Relaxed surfaces of Pd4Cu3Si (I4/mmm)

Miller indices refer to the conventional cell with roughly a = 4.3 Å, c = 11.8 Å. A slab's termination, or an adsorbate's site, needn't be the most stable one. Unless it was free, the lattice is the bulk crystal's, which may come from another functional.

A (114) slab (12 Cu, 16 Pd and 4 Si atoms), relaxed in RPBE:
32
Lattice="6.1297 0 0 3.0648 8.5374 0 0 0 20.7655" pbc="T T F"
Cu 3.065 8.416 7.045
Cu 6.13 4.038 7.148
Cu 3.065 4.071 7.123
Pd 1.657 1.831 7.157
Pd 4.473 1.831 7.157
Pd 4.583 6.319 7.303
Pd 7.677 6.319 7.303
Si 6.13 8.347 7.437
Cu 6.13 2.058 9.145
Pd 1.523 4.221 9.318
Pd 4.606 4.221 9.318
Si 3.065 6.255 9.349
Pd 4.492 8.379 9.326
Pd 7.768 8.379 9.326
Cu 3.065 2.016 9.371
Cu 6.13 6.346 9.365
Pd 1.427 2.095 11.439
Pd 4.703 2.095 11.439
Cu 3.065 4.127 11.4
Si 6.13 4.218 11.416
Pd 4.588 6.253 11.448
Pd 7.671 6.253 11.448
Cu 6.13 8.458 11.394
Cu 3.065 8.416 11.62
Si 3.065 2.127 13.329
Pd 1.518 4.155 13.463
Pd 4.612 4.155 13.463
Pd 1.657 0.105 13.608
Pd 4.473 0.105 13.608
Cu 3.065 6.436 13.617
Cu 6.13 6.402 13.642
Cu 6.13 2.057 13.721

A (114) slab with H added as an adsorbate (12 Cu, 1 H, 16 Pd and 4 Si atoms), relaxed in RPBE with the first 16 atoms held:
33
Lattice="6.1297 0 0 3.0648 8.5374 0 0 0 20.7655" pbc="T T F"
Cu 3.065 8.416 5.795
Pd 1.657 1.831 5.907
Pd 4.473 1.831 5.907
Cu 6.13 4.038 5.898
Cu 3.065 4.071 5.873
Pd 4.583 6.319 6.053
Pd 7.677 6.319 6.053
Si 6.13 8.347 6.187
Cu 6.13 2.058 7.895
Cu 3.065 2.016 8.121
Pd 1.523 4.221 8.068
Pd 4.606 4.221 8.068
Si 3.065 6.255 8.099
Cu 6.13 6.346 8.115
Pd 4.492 8.379 8.076
Pd 7.768 8.379 8.076
Pd 1.433 2.107 10.181
Pd 4.699 2.106 10.183
Cu 3.066 4.139 10.152
Si 6.13 4.224 10.191
Pd 4.586 6.259 10.186
Pd 7.675 6.26 10.184
Cu 6.129 8.466 10.177
Cu 3.067 8.439 10.363
Si 3.064 2.17 12.073
Pd 1.53 4.189 12.215
Pd 4.601 4.189 12.217
Pd 1.635 0.125 12.413
Pd 4.495 0.129 12.413
Cu 6.134 6.43 12.382
Cu 3.061 6.483 12.418
Cu 6.131 2.102 12.467
H 3.063 8.129 13.149

A (114) slab with H added as an adsorbate (12 Cu, 1 H, 16 Pd and 4 Si atoms), relaxed in RPBE with the first 16 atoms held:
33
Lattice="6.1297 0 0 3.0648 8.5374 0 0 0 20.7655" pbc="T T F"
Cu 3.065 8.416 5.795
Pd 1.657 1.831 5.907
Pd 4.473 1.831 5.907
Cu 6.13 4.038 5.898
Cu 3.065 4.071 5.873
Pd 4.583 6.319 6.053
Pd 7.677 6.319 6.053
Si 6.13 8.347 6.187
Cu 6.13 2.058 7.895
Cu 3.065 2.016 8.121
Pd 1.523 4.221 8.068
Pd 4.606 4.221 8.068
Si 3.065 6.255 8.099
Cu 6.13 6.346 8.115
Pd 4.492 8.379 8.076
Pd 7.768 8.379 8.076
Si 6.127 4.179 10.137
Cu 6.13 8.427 10.128
Pd 1.426 2.065 10.177
Pd 4.704 2.063 10.178
Cu 3.066 4.101 10.203
Pd 4.594 6.217 10.208
Pd 7.665 6.215 10.206
Cu 3.065 8.378 10.369
Si 3.064 2.035 12.067
Pd 1.668 0 12.328
Pd 4.462 0.003 12.332
Pd 1.483 4.061 12.263
Pd 4.65 4.062 12.263
Cu 3.061 6.352 12.374
Cu 6.131 1.941 12.466
Cu 6.133 6.296 12.51
H 6.133 4.69 13.245

A (114) slab with H added as an adsorbate (12 Cu, 1 H, 16 Pd and 4 Si atoms), relaxed in RPBE with the first 16 atoms held:
33
Lattice="6.1297 0 0 3.0648 8.5374 0 0 0 20.7655" pbc="T T F"
Cu 3.065 8.416 5.795
Pd 1.657 1.831 5.907
Pd 4.473 1.831 5.907
Cu 6.13 4.038 5.898
Cu 3.065 4.071 5.873
Pd 4.583 6.319 6.053
Pd 7.677 6.319 6.053
Si 6.13 8.347 6.187
Cu 6.13 2.058 7.895
Cu 3.065 2.016 8.121
Pd 1.523 4.221 8.068
Pd 4.606 4.221 8.068
Si 3.065 6.255 8.099
Cu 6.13 6.346 8.115
Pd 4.492 8.379 8.076
Pd 7.768 8.379 8.076
Cu 6.135 8.51 10.139
Pd 4.698 2.139 10.212
Pd 1.433 2.159 10.183
Cu 3.084 4.184 10.153
Si 6.124 4.277 10.187
Pd 4.607 6.31 10.246
Pd 7.7 6.299 10.155
Cu 3.083 8.477 10.357
Si 3.054 2.239 12.094
Pd 1.548 4.231 12.218
Pd 4.626 4.266 12.227
Pd 1.673 0.211 12.349
Pd 4.509 0.217 12.367
Cu 6.186 6.505 12.433
Cu 3.026 6.551 12.419
Cu 6.152 2.168 12.474
H 7.645 7.188 13.226

A (114) slab with S added as an adsorbate (12 Cu, 16 Pd, 1 S and 4 Si atoms), relaxed in RPBE with the first 16 atoms held:
33
Lattice="6.1297 0 0 3.0648 8.5374 0 0 0 20.7655" pbc="T T F"
Cu 3.065 8.416 5.795
Pd 1.657 1.831 5.907
Pd 4.473 1.831 5.907
Cu 6.13 4.038 5.898
Cu 3.065 4.071 5.873
Pd 4.583 6.319 6.053
Pd 7.677 6.319 6.053
Si 6.13 8.347 6.187
Cu 6.13 2.058 7.895
Cu 3.065 2.016 8.121
Pd 1.523 4.221 8.068
Pd 4.606 4.221 8.068
Si 3.065 6.255 8.099
Cu 6.13 6.346 8.115
Pd 4.492 8.379 8.076
Pd 7.768 8.379 8.076
Cu 3.064 4.117 10.149
Pd 1.414 2.139 10.22
Pd 4.69 2.052 10.193
Si 6.125 4.23 10.188
Pd 4.591 6.237 10.17
Pd 7.696 6.241 10.168
Cu 6.132 8.45 10.158
Cu 3.081 8.415 10.386
Si 3.092 2.1 12.074
Pd 4.608 4.096 12.191
Pd 1.565 4.158 12.31
Pd 4.503 0.045 12.443
Pd 1.676 0.164 12.368
Cu 3.258 6.435 12.386
Cu 5.96 6.365 12.391
Cu 6.116 2.05 12.472
S 7.676 6.359 13.754

A (114) slab with S added as an adsorbate (12 Cu, 16 Pd, 1 S and 4 Si atoms), relaxed in RPBE with the first 16 atoms held:
33
Lattice="6.1297 0 0 3.0648 8.5374 0 0 0 20.7655" pbc="T T F"
Cu 3.065 8.416 5.795
Pd 1.657 1.831 5.907
Pd 4.473 1.831 5.907
Cu 6.13 4.038 5.898
Cu 3.065 4.071 5.873
Pd 4.583 6.319 6.053
Pd 7.677 6.319 6.053
Si 6.13 8.347 6.187
Cu 6.13 2.058 7.895
Cu 3.065 2.016 8.121
Pd 1.523 4.221 8.068
Pd 4.606 4.221 8.068
Si 3.065 6.255 8.099
Cu 6.13 6.346 8.115
Pd 4.492 8.379 8.076
Pd 7.768 8.379 8.076
Cu 3.047 4.102 10.148
Si 6.131 4.188 10.145
Cu 6.103 8.433 10.142
Pd 1.47 2.063 10.23
Pd 4.722 2.073 10.179
Pd 4.572 6.23 10.18
Pd 7.651 6.229 10.216
Cu 3.08 8.396 10.342
Si 3.186 2.007 12.101
Pd 4.577 4.109 12.182
Pd 7.568 4.164 12.219
Pd 7.534 8.477 12.309
Cu 3.078 6.344 12.359
Cu 6.053 6.323 12.385
Pd 4.647 8.512 12.411
Cu 6.016 1.983 12.531
S 1.751 2.14 13.796
